Relaxed structures: Immm Nb3B4(001) on Ibam SiS2(110)

12 cells of Nb3B4(001) on 4 of SiS2(110), with [100] along [1-11]; the film is strained by +0.9% and −3.0% in the plane and +0.6% along its normal. The learned potential PET-MAD placed the film on the substrate, for up to three pairs of terminations. DFT then relaxed up to 6 Å on each side of the interface, with the rest of the substrate held and the rest of the film rigid, and the same atoms of each slab alone.

The interface (96 B, 72 Nb, 64 S and 32 Si atoms), relaxed in r2SCAN+rVV10:
264
Lattice="2.7623 5.5059 0 -16.5736 11.0119 0 0 0 46.08" pbc="T T F"
S -0.003 2.63 7.074
S -8.29 8.136 7.074
S -2.765 8.136 7.074
S -11.052 13.642 7.074
S -2.766 4.526 8.306
S -11.053 10.031 8.306
S -5.529 10.031 8.306
S -13.815 15.537 8.306
Si -4.148 2.942 8.67
Si -1.383 2.942 8.669
Si 1.377 2.941 8.67
Si -12.435 8.447 8.67
Si -9.669 8.448 8.669
Si -6.91 8.447 8.67
Si -4.145 8.448 8.669
Si -12.432 13.954 8.669
S -5.526 6.858 9.008
S -0.002 6.858 9.008
S -13.813 12.364 9.008
S -8.289 12.364 9.008
S -0.003 3.262 10.262
S -8.29 8.768 10.262
S -2.766 8.768 10.262
S -11.052 14.274 10.262
S -2.762 5.273 11.947
S -11.049 10.779 11.947
S -5.524 10.779 11.947
S -13.811 16.285 11.947
S -5.524 7.218 13.09
S 0 7.218 13.09
S -13.811 12.724 13.09
S -8.287 12.724 13.09
Si -6.906 5.654 13.525
Si -4.143 5.654 13.525
Si -1.381 5.654 13.525
Si 1.381 5.654 13.525
Si -15.192 11.16 13.525
Si -12.43 11.16 13.525
Si -9.668 11.16 13.525
Si -6.906 11.16 13.525
S -5.524 4.09 13.96
S 0 4.09 13.96
S -13.811 9.596 13.96
S -8.287 9.596 13.96
S 0 0.529 15.103
S -8.287 6.035 15.103
S -2.762 6.035 15.103
S -11.049 11.541 15.103
S -2.762 2.446 16.757
S -11.049 7.952 16.757
S -5.524 7.952 16.757
S -13.811 13.458 16.757
S -5.524 4.391 17.9
S 0 4.391 17.9
S -13.811 9.897 17.9
S -8.287 9.897 17.9
Si -4.143 2.827 18.335
Si -1.381 2.827 18.335
Si 1.381 2.827 18.335
Si -12.43 8.333 18.335
Si -9.668 8.333 18.335
Si -6.906 8.333 18.335
Si -4.143 8.333 18.335
Si -12.43 13.839 18.335
S 0 1.263 18.77
S -8.287 6.769 18.77
S -2.762 6.769 18.77
S -11.049 12.275 18.77
S -2.753 3.207 19.909
S -11.059 8.69 19.925
S -5.529 8.692 19.924
S -13.808 14.217 19.907
S -14.209 10.751 21.532
S -4.991 5.101 21.778
S -8.702 10.444 21.785
S -0.416 2.065 22.434
S -11.508 12.778 22.383
S -8.425 6.521 22.635
S -1.176 6.715 22.723
Si -4.308 10.171 22.721
Si -15.789 11.351 22.843
S 1.969 4.412 22.972
Si -10.097 11.349 23.084
Si -12.916 11.355 23.134
Si 0.815 6.264 23.169
Si -7.308 10.949 23.377
Si -4.24 5.286 23.726
S -11.468 10 24.076
S -4.008 7.414 24.282
S -8.725 12.278 24.431
S -2.604 4.133 24.624
S -14.423 11.948 24.586
S -6.748 9.404 24.713
S -6.096 5.223 24.818
Si -1.966 7.179 24.883
S 0.738 6.137 25.31
Nb -3.235 2.575 26.696
Nb -1.871 5.314 26.748
Nb -4.87 6.711 26.731
Nb -7.822 8.159 26.762
Nb -10.9 9.522 26.765
Nb -6.432 10.831 26.84
Nb -13.884 10.903 26.83
Nb -9.437 12.25 26.843
Nb -0.269 1.247 26.873
Nb 1.101 4.048 26.87
Nb -3.467 9.465 26.879
Nb -12.473 13.634 26.874
B -1.035 3.283 27.609
B -4.059 4.662 27.6
B -7.061 6.061 27.613
B -10.013 7.437 27.555
B -2.675 7.399 27.602
B -13.048 8.821 27.578
B -5.639 8.775 27.6
B -8.663 10.182 27.583
B -11.652 11.565 27.582
B -14.664 12.965 27.613
B -13.275 15.701 27.601
B 0.278 6.059 27.743
B -9.35 8.806 28.446
B -1.749 1.924 28.529
B -4.742 3.275 28.498
B -0.382 4.664 28.534
B -3.377 6.039 28.469
B -6.362 7.422 28.477
B -12.337 10.182 28.474
B -4.971 10.171 28.513
B -15.326 11.563 28.517
B -7.948 11.559 28.472
B -10.966 12.941 28.483
B -13.95 14.321 28.508
Nb -2.576 3.979 29.407
Nb -5.556 5.351 29.434
Nb 1.818 5.362 29.448
Nb -8.541 6.745 29.436
Nb -11.532 8.115 29.414
Nb -4.174 8.09 29.442
Nb -7.157 9.487 29.412
Nb -10.153 10.864 29.411
Nb -13.143 12.242 29.424
Nb -11.773 15.003 29.431
Nb 0.446 2.613 29.461
Nb -1.189 6.731 29.455
B -4.746 3.29 30.347
B -3.368 6.041 30.34
B -6.361 7.422 30.344
B -9.346 8.802 30.334
B -12.335 10.178 30.341
B -4.977 10.173 30.346
B -7.967 11.556 30.336
B -10.961 12.932 30.343
B -1.755 1.923 30.356
B -0.383 4.669 30.362
B -15.327 11.556 30.357
B -13.949 14.308 30.356
B -1.068 3.294 31.307
B -4.054 4.668 31.294
B -7.049 6.049 31.296
B 0.319 6.046 31.306
B -10.043 7.427 31.286
B -2.68 7.422 31.3
B -13.028 8.801 31.288
B -5.672 8.799 31.297
B -8.659 10.177 31.285
B -11.647 11.552 31.292
B -14.636 12.928 31.306
B -13.255 15.683 31.307
Nb -0.256 1.229 32.055
Nb -3.249 2.605 32.055
Nb 1.125 3.982 32.055
Nb -1.868 5.358 32.055
Nb -4.86 6.735 32.055
Nb -7.853 8.111 32.055
Nb -10.845 9.488 32.055
Nb -3.479 9.488 32.055
Nb -13.837 10.864 32.055
Nb -6.471 10.864 32.055
Nb -9.464 12.241 32.055
Nb -12.456 13.617 32.055
Nb -1.063 3.294 33.893
Nb -4.056 4.67 33.893
Nb -7.048 6.047 33.893
Nb 0.318 6.047 33.893
Nb -10.04 7.423 33.893
Nb -2.674 7.423 33.893
Nb -13.033 8.8 33.893
Nb -5.667 8.8 33.893
Nb -8.659 10.176 33.893
Nb -11.652 11.553 33.893
Nb -14.644 12.929 33.893
Nb -13.263 15.682 33.893
B -0.259 1.228 34.632
B -3.251 2.605 34.632
B 1.123 3.981 34.632
B -1.87 5.358 34.632
B -4.862 6.734 34.632
B -7.855 8.111 34.632
B -10.847 9.487 34.632
B -3.481 9.487 34.632
B -13.84 10.864 34.632
B -6.474 10.864 34.632
B -9.466 12.24 34.632
B -12.458 13.617 34.632
B 0.433 2.605 35.583
B -2.56 3.981 35.583
B -5.552 5.358 35.583
B 1.814 5.358 35.583
B -8.545 6.734 35.583
B -1.179 6.734 35.583
B -11.537 8.111 35.583
B -4.171 8.111 35.583
B -7.164 9.487 35.583
B -10.156 10.864 35.583
B -13.149 12.24 35.583
B -11.768 14.993 35.583
Nb -1.754 1.916 36.491
Nb -4.746 3.292 36.491
Nb -0.373 4.669 36.491
Nb -3.365 6.045 36.491
Nb -6.357 7.422 36.491
Nb -9.35 8.798 36.491
Nb -12.342 10.175 36.491
Nb -4.976 10.175 36.491
Nb -15.335 11.551 36.491
Nb -7.969 11.551 36.491
Nb -10.961 12.928 36.491
Nb -13.954 14.304 36.491
B 0.434 2.604 37.4
B -2.558 3.98 37.4
B -5.551 5.357 37.4
B 1.815 5.357 37.4
B -8.543 6.733 37.4
B -1.177 6.733 37.4
B -11.536 8.11 37.4
B -4.17 8.11 37.4
B -7.162 9.486 37.4
B -10.155 10.863 37.4
B -13.147 12.239 37.4
B -11.766 14.992 37.4
B -0.258 1.227 38.335
B -3.25 2.603 38.335
B 1.124 3.98 38.335
B -1.869 5.356 38.335
B -4.861 6.733 38.335
B -7.854 8.109 38.335
B -10.846 9.486 38.335
B -3.48 9.486 38.335
B -13.839 10.862 38.335
B -6.473 10.862 38.335
B -9.465 12.239 38.335
B -12.457 13.615 38.335
Nb -1.063 3.292 39.056
Nb -4.056 4.668 39.056
Nb -7.048 6.045 39.056
Nb 0.318 6.045 39.056
Nb -10.04 7.421 39.056
Nb -2.674 7.421 39.056
Nb -13.033 8.798 39.056
Nb -5.667 8.798 39.056
Nb -8.659 10.174 39.056
Nb -11.652 11.551 39.056
Nb -14.644 12.927 39.056
Nb -13.263 15.68 39.056

The strained slab of Immm Nb3B4(001) alone (96 B and 72 Nb atoms), relaxed in r2SCAN+rVV10:
168
Lattice="2.7623 5.5059 0 -16.5736 11.0119 0 0 0 25.6" pbc="T T F"
Nb -0.252 1.182 6.692
Nb -3.244 2.559 6.692
Nb 1.129 3.935 6.692
Nb -1.863 5.312 6.692
Nb -4.856 6.688 6.692
Nb -7.848 8.065 6.692
Nb -10.841 9.441 6.692
Nb -3.474 9.441 6.692
Nb -13.833 10.818 6.692
Nb -6.467 10.818 6.692
Nb -9.459 12.194 6.692
Nb -12.452 13.571 6.692
B -1.057 3.247 7.407
B -4.05 4.623 7.407
B -7.042 6 7.407
B 0.324 6 7.407
B -10.035 7.377 7.407
B -2.669 7.377 7.407
B -13.027 8.753 7.407
B -5.661 8.753 7.407
B -8.654 10.13 7.407
B -11.646 11.506 7.407
B -14.639 12.882 7.407
B -13.257 15.635 7.407
B -1.748 1.871 8.312
B -4.74 3.247 8.312
B -0.367 4.624 8.312
B -3.359 6 8.312
B -6.352 7.377 8.312
B -9.344 8.753 8.312
B -12.337 10.13 8.312
B -4.971 10.13 8.312
B -15.329 11.506 8.312
B -7.963 11.506 8.312
B -10.956 12.883 8.312
B -13.948 14.259 8.312
Nb 0.439 2.559 9.257
Nb -2.554 3.935 9.257
Nb -5.546 5.312 9.257
Nb 1.82 5.312 9.257
Nb -8.539 6.688 9.257
Nb -1.172 6.688 9.257
Nb -11.531 8.065 9.257
Nb -4.165 8.065 9.257
Nb -7.157 9.441 9.257
Nb -10.15 10.818 9.257
Nb -13.142 12.194 9.257
Nb -11.761 14.947 9.257
B -1.748 1.871 10.171
B -4.74 3.247 10.171
B -0.367 4.623 10.171
B -3.359 6 10.171
B -6.352 7.376 10.171
B -9.344 8.753 10.171
B -12.337 10.13 10.171
B -4.971 10.13 10.171
B -15.329 11.506 10.171
B -7.963 11.506 10.171
B -10.956 12.882 10.171
B -13.948 14.259 10.171
B -1.057 3.247 11.119
B -4.05 4.624 11.119
B -7.042 6 11.119
B 0.324 6 11.119
B -10.035 7.377 11.119
B -2.669 7.377 11.119
B -13.027 8.753 11.119
B -5.661 8.753 11.119
B -8.654 10.13 11.119
B -11.646 11.506 11.119
B -14.638 12.882 11.119
B -13.257 15.635 11.119
Nb -0.252 1.182 11.881
Nb -3.244 2.559 11.881
Nb 1.129 3.935 11.881
Nb -1.863 5.312 11.881
Nb -4.855 6.688 11.881
Nb -7.848 8.065 11.881
Nb -10.84 9.441 11.881
Nb -3.474 9.441 11.881
Nb -13.833 10.818 11.881
Nb -6.467 10.818 11.881
Nb -9.459 12.194 11.881
Nb -12.452 13.571 11.881
Nb -1.058 3.247 13.719
Nb -4.051 4.624 13.719
Nb -7.043 6 13.719
Nb 0.323 6 13.719
Nb -10.036 7.377 13.719
Nb -2.67 7.377 13.719
Nb -13.028 8.753 13.719
Nb -5.662 8.753 13.719
Nb -8.655 10.13 13.719
Nb -11.647 11.506 13.719
Nb -14.64 12.883 13.719
Nb -13.258 15.636 13.719
B -0.254 1.182 14.458
B -3.246 2.558 14.458
B 1.127 3.935 14.458
B -1.865 5.311 14.458
B -4.858 6.688 14.458
B -7.85 8.064 14.458
B -10.843 9.441 14.458
B -3.477 9.441 14.458
B -13.835 10.817 14.458
B -6.469 10.817 14.458
B -9.461 12.194 14.458
B -12.454 13.57 14.458
B 0.437 2.558 15.409
B -2.555 3.935 15.409
B -5.548 5.311 15.409
B 1.818 5.311 15.409
B -8.54 6.688 15.409
B -1.174 6.688 15.409
B -11.533 8.064 15.409
B -4.167 8.064 15.409
B -7.159 9.441 15.409
B -10.152 10.817 15.409
B -13.144 12.194 15.409
B -11.763 14.947 15.409
Nb -1.749 1.869 16.316
Nb -4.741 3.246 16.316
Nb -0.368 4.622 16.316
Nb -3.36 5.999 16.316
Nb -6.353 7.375 16.316
Nb -9.345 8.752 16.316
Nb -12.338 10.128 16.316
Nb -4.972 10.128 16.316
Nb -15.33 11.505 16.316
Nb -7.964 11.505 16.316
Nb -10.957 12.881 16.316
Nb -13.949 14.258 16.316
B 0.439 2.557 17.226
B -2.554 3.934 17.226
B -5.546 5.31 17.226
B 1.82 5.31 17.226
B -8.539 6.687 17.226
B -1.173 6.687 17.226
B -11.531 8.063 17.226
B -4.165 8.063 17.226
B -7.158 9.44 17.226
B -10.15 10.816 17.226
B -13.143 12.193 17.226
B -11.761 14.946 17.226
B -0.253 1.181 18.161
B -3.245 2.557 18.161
B 1.128 3.933 18.161
B -1.864 5.31 18.161
B -4.857 6.686 18.161
B -7.849 8.063 18.161
B -10.842 9.439 18.161
B -3.475 9.439 18.161
B -13.834 10.816 18.161
B -6.468 10.816 18.161
B -9.46 12.192 18.161
B -12.453 13.569 18.161
Nb -1.058 3.245 18.881
Nb -4.051 4.622 18.881
Nb -7.043 5.998 18.881
Nb 0.323 5.998 18.881
Nb -10.036 7.375 18.881
Nb -2.67 7.375 18.881
Nb -13.028 8.751 18.881
Nb -5.662 8.751 18.881
Nb -8.655 10.128 18.881
Nb -11.647 11.504 18.881
Nb -14.639 12.881 18.881
Nb -13.258 15.634 18.881
